Relaxed point defects in Cd4ZnBe3S8 (C2)

Each is one defect in a periodic cell, named by the atoms that it adds and removes. Nearby atoms may have rearranged, and its site needn't be the most stable one. Unless it was free, the lattice is the bulk crystal's, which may come from another functional.

Na in place of one Cd atom (Be9Cd11NaS24Zn3, charge +1), loosely relaxed in r2SCAN+rVV10:
48
Lattice="3.883 -5.1898 7.7802 -3.883 -5.1898 -7.7802 7.7781 0 -7.7659" pbc="T T T"
Cd 3.866 -5.14 -11.722
Be 6.073 -2.857 -9.818
Cd 5.826 -7.684 -9.741
S 4.185 -3.767 -9.662
Cd -0.048 -5.475 -8.326
S 5.92 -1.392 -8.261
S 2.111 -6.536 -8.022
Zn 3.882 -5.062 -7.796
S 5.599 -6.566 -7.485
Cd 7.877 -5.524 -7.378
S 7.371 -8.97 -5.968
S 3.551 -3.779 -5.904
Cd 5.755 -2.47 -5.94
Cd 1.865 -7.793 -5.83
Be 5.733 -7.772 -5.802
S 4.05 -9.04 -5.612
S 7.969 -3.763 -5.55
Be 2.016 -2.404 -5.588
S 0.192 -3.496 -4.946
S 6.081 -6.392 -4.102
S -1.693 -6.345 -4.096
S 2.299 -1.148 -3.961
Be 3.965 -10.269 -3.904
Be 7.292 -4.765 -3.936
Cd 3.851 -5.171 -3.822
S 1.693 -6.441 -3.705
S 5.612 -1.251 -3.677
Be 0.036 -5.182 -3.602
S 3.707 -8.922 -2.276
S 7.522 -3.827 -2.15
Be 1.916 -7.696 -2.029
Be 5.825 -2.53 -1.997
S 0.221 -8.973 -1.866
Cd 5.904 -7.679 -1.892
Cd 1.844 -2.646 -1.906
S -0.147 -4.167 -1.783
S 4.133 -3.747 -1.77
S 2.155 -6.678 -0.265
Zn 3.838 -5.194 0.012
Cd 7.747 -5.174 0.014
Zn 11.476 -5.122 -0.009
S 1.745 -1.275 0.316
S 5.674 -6.558 0.372
Na 2.059 -8.771 1.232
S 3.544 -3.81 1.841
Be 1.964 -2.48 2.058
S 2.586 -7.397 3.649
Cd 3.923 -5.195 3.88

Na in place of one Cd atom (Be9Cd11NaS24Zn3, charge +3), loosely relaxed in r2SCAN+rVV10:
48
Lattice="3.883 -5.1898 7.7802 -3.883 -5.1898 -7.7802 7.7781 0 -7.7659" pbc="T T T"
Cd 3.85 -5.459 -11.53
Cd 5.818 -7.807 -9.862
S 4.2 -3.735 -9.703
Be 6.015 -2.897 -9.306
S 6.01 -1.217 -8.18
S 2.045 -6.553 -8.14
Zn 3.839 -5.17 -7.887
Cd 0.044 -5.05 -7.7
S 5.628 -6.622 -7.642
Cd 7.633 -5.164 -7.572
S 3.712 -3.771 -6.086
S 7.634 -8.731 -5.966
Cd 2.037 -7.716 -5.911
Be 5.747 -7.687 -5.862
Cd 5.776 -2.424 -5.942
Be 2.004 -2.627 -5.791
S 4.187 -9.096 -5.661
S 7.965 -3.636 -5.638
S 0.417 -3.928 -5.511
S 6.013 -6.354 -4.252
Na -1.798 -3.67 -4.273
S -1.636 -6.401 -4.182
S 9.263 -6.359 -4.231
S 2.215 -1.246 -4.192
Be 7.612 -4.979 -4.066
Cd 3.864 -5.115 -4.008
Be 3.889 -10.328 -3.943
Be 0.215 -5.285 -3.939
S 5.531 -1.269 -3.722
S 1.824 -6.531 -3.631
Be 1.948 -8.159 -2.477
S 7.51 -3.88 -2.276
S 3.708 -9.101 -2.214
Cd 5.827 -7.671 -2.125
S -0.095 -3.997 -2.077
Be 5.797 -2.583 -2.068
S 0.223 -9.059 -1.976
Cd 1.959 -2.46 -2.001
S 4.096 -3.786 -1.913
Zn 0.133 -10.296 -0.069
Cd 7.681 -5.175 -0.08
Zn 4.257 -4.915 -0.004
S 5.62 -6.665 0.187
S 1.871 -1.306 0.222
S 1.256 -7.146 1.614
S 3.644 -3.743 1.788
Be 1.969 -2.484 1.916
Cd 3.868 -5.343 3.693

Na in place of one Cd atom (Be9Cd11NaS24Zn3, charge +2, atomic moments summing to 0.7 μB), loosely relaxed in r2SCAN+rVV10:
48
Lattice="3.883 -5.1898 7.7802 -3.883 -5.1898 -7.7802 7.7781 0 -7.7659" pbc="T T T"
Cd 3.9 -5.168 -11.676
Be 6.076 -2.862 -9.815
Cd 5.826 -7.688 -9.747
S 4.196 -3.77 -9.644
Cd -0.026 -5.498 -8.312
S 5.903 -1.402 -8.266
S 2.127 -6.55 -8.019
Zn 3.88 -5.069 -7.78
S 5.616 -6.565 -7.488
Cd 7.859 -5.465 -7.388
S 7.29 -9.049 -5.973
S 3.549 -3.768 -5.911
Cd 5.755 -2.478 -5.942
Cd 1.87 -7.802 -5.833
Be 5.722 -7.737 -5.785
S 4.072 -9.053 -5.61
Be 2.004 -2.404 -5.597
S 7.973 -3.75 -5.547
S 0.182 -3.509 -4.977
S -1.672 -6.352 -4.101
S 6.088 -6.396 -4.101
S 2.295 -1.146 -3.979
Be 3.974 -10.275 -3.896
Be 7.305 -4.771 -3.94
Cd 3.865 -5.162 -3.834
S 1.717 -6.456 -3.691
S 5.623 -1.25 -3.684
Be 0.053 -5.194 -3.621
S 3.716 -8.94 -2.265
S 7.535 -3.833 -2.156
Be 1.931 -7.746 -2.042
Be 5.856 -2.535 -1.992
S 0.215 -8.99 -1.878
Cd 5.904 -7.691 -1.901
Cd 1.857 -2.623 -1.917
S -0.127 -4.16 -1.805
S 4.143 -3.73 -1.788
S 2.129 -6.649 -0.295
Zn 11.485 -5.161 -0.054
Zn 3.836 -5.181 -0.007
Cd 7.724 -5.18 0.002
S 1.753 -1.275 0.315
S 5.655 -6.567 0.354
Na 2.023 -8.792 1.197
S 3.55 -3.807 1.824
Be 1.964 -2.483 2.055
S 2.571 -7.428 3.626
Cd 3.899 -5.215 3.849

Na in place of one Cd atom (Be9Cd11NaS24Zn3, charge -1), relaxed in r2SCAN+rVV10:
48
Lattice="3.883 -5.1898 7.7802 -3.883 -5.1898 -7.7802 7.7781 0 -7.7659" pbc="T T T"
Cd 3.899 -5.256 -11.65
Be 5.834 -2.603 -9.807
Cd 5.838 -7.752 -9.738
S 4.135 -3.836 -9.588
S 2.035 -6.575 -8.023
S 5.965 -1.408 -8.035
Cd -0.037 -5.154 -7.792
Zn 3.91 -5.245 -7.76
Na 7.758 -5.084 -7.758
S 5.692 -6.639 -7.502
S 7.534 -9.032 -5.931
S 3.662 -3.83 -5.947
Cd 1.964 -7.795 -5.801
Be 5.844 -7.777 -5.791
Be 1.977 -2.593 -5.798
Cd 5.888 -2.63 -5.801
S 0.258 -3.866 -5.626
S 4.146 -9.081 -5.548
S 8.059 -3.84 -5.483
S -1.657 -6.433 -4.134
S 6.08 -6.433 -4.124
S 2.196 -1.268 -4.136
Cd 3.886 -5.235 -3.878
Be 0.008 -5.116 -3.909
Be 7.782 -5.122 -3.862
Be 3.891 0.001 -3.886
S 1.701 -6.463 -3.662
S 9.449 -6.456 -3.645
S 5.583 -1.292 -3.639
S -0.267 -3.846 -2.278
S 3.636 -9.086 -2.213
S 7.522 -3.882 -2.139
Be 1.938 -7.771 -1.986
Cd 5.821 -7.787 -1.996
Cd 1.896 -2.625 -1.986
Be 5.81 -2.593 -1.975
S 0.25 -9.023 -1.835
S 4.124 -3.819 -1.814
S 2.069 -6.601 -0.281
Zn 3.87 -5.243 -0.009
Cd 7.798 -5.156 0.036
Zn 0.002 -0.015 -0.004
S 5.733 -6.598 0.25
S 1.811 -1.43 0.264
S 3.655 -3.849 1.831
Cd 1.943 -7.744 1.935
Be 1.96 -2.605 2.032
Cd 3.873 -5.256 3.898
